Relaxed crystal structures

Li2Pt(OH)6 (P-3), relaxed in r2SCAN+rVV10:
{"group": "P-3", "cell": {"a": 5.315, "c": 4.45}, "sites": [["Li", "2d", "1/3", "2/3", 0.0446], ["Pt", "1a", 0, 0, 0], ["O", "6g", -0.0074, 0.3168, 0.2423], ["H", "6g", 0.1381, 0.7743, 0.5879]]}

Li2Pt(OH)6 (R-3), relaxed in r2SCAN+rVV10:
{"group": "R-3", "cell": {"a": 5.384, "c": 13.397}, "sites": [["Li", "6c", 0, 0, 0.3334], ["Pt", "3a", 0, 0, 0], ["O", "18f", 0.316, -0.0046, 0.0789], ["H", "18f", 0.2506, -0.0402, 0.1475]]}

Li2Pt(OH)6 (R3), relaxed in r2SCAN+rVV10:
{"group": "R3", "cell": {"a": 5.353, "c": 13.379}, "sites": [["Li", "3a", 0, 0, 0.3333], ["Li", "3a", 0, 0, 0.673], ["Pt", "3a", 0, 0, -0.0065], ["O", "9b", 0.3136, -0.0007, 0.0764], ["O", "9b", -0.3263, -0.008, -0.0841], ["H", "9b", 0.2817, 0.0554, 0.1424], ["H", "9b", -0.2556, 0.1041, -0.1449]]}

Li2Pt(OH)6 (P-31m), relaxed in r2SCAN+rVV10:
{"group": "P-31m", "cell": {"a": 5.334, "c": 4.012}, "sites": [["Li", "2c", "1/3", "2/3", 0], ["Pt", "1a", 0, 0, 0], ["O", "6k", 0.3149, 0, 0.2832], ["H", "6j", 0.176, -0.176, 0.5]]}

Li2Pt(OH)6 (P-31m), relaxed in r2SCAN+rVV10:
{"group": "P-31m", "cell": {"a": 4.939, "c": 5.167}, "sites": [["Li", "2d", "1/3", "2/3", 0.5], ["Pt", "1a", 0, 0, 0], ["O", "6k", 0.3182, 0, 0.2475], ["H", "6k", 0.4902, 0, 0.158]]}

Li2Pt(OH)6 (P-3), relaxed in r2SCAN+rVV10:
{"group": "P-3", "cell": {"a": 4.99, "c": 5.1}, "sites": [["Li", "2d", "1/3", "2/3", 0.4569], ["Pt", "1a", 0, 0, 0], ["O", "6g", 0.3257, 0.0125, 0.2444], ["H", "6g", 0.5144, 0.0637, 0.1515]]}

Li2Pt(OH)6 (C2), relaxed in r2SCAN+rVV10:
{"group": "C2", "cell": {"a": 4.651, "b": 9.362, "c": 5.134, "beta": 97.96}, "sites": [["Li", "2b", 0, 0.172, 0.5], ["Li", "2b", 0, 0.8825, 0.5], ["Pt", "2a", 0, 0.0304, 0], ["O", "4c", 0.7499, 0.028, 0.2889], ["O", "4c", 0.2433, 0.1817, 0.2071], ["O", "4c", 0.2298, 0.8718, 0.2011], ["H", "4c", 0.5831, 0.0939, 0.2498], ["H", "4c", 0.2587, 0.2551, 0.072], ["H", "4c", 0.4275, 0.9094, 0.237]]}

Li2Pt(OH)6 (P312), relaxed in r2SCAN+rVV10:
{"group": "P312", "cell": {"a": 5.053, "c": 5.185}, "sites": [["Li", "1c", "1/3", "2/3", 0], ["Li", "1d", "1/3", "2/3", 0.5], ["Pt", "1a", 0, 0, 0], ["O", "6l", 0.3131, -0.0129, 0.2334], ["H", "6l", 0.4047, 0.1952, 0.2944]]}

Li2Pt(OH)6 (C2), relaxed in r2SCAN+rVV10:
{"group": "C2", "cell": {"a": 5.31, "b": 9.199, "c": 4.267, "beta": 92.11}, "sites": [["Li", "2a", 0, 0.34, 0], ["Li", "2a", 0, 0.6808, 0], ["Pt", "2a", 0, -0.0081, 0], ["O", "4c", 0.3303, -0.007, 0.2496], ["O", "4c", 0.8533, 0.1565, 0.2776], ["O", "4c", 0.8598, 0.8378, 0.2664], ["H", "2b", 0, 0.1705, 0.5], ["H", "2b", 0, 0.8332, 0.5], ["H", "4c", 0.7257, 0.1119, 0.4096], ["H", "4c", 0.2972, 0.9303, 0.432]]}
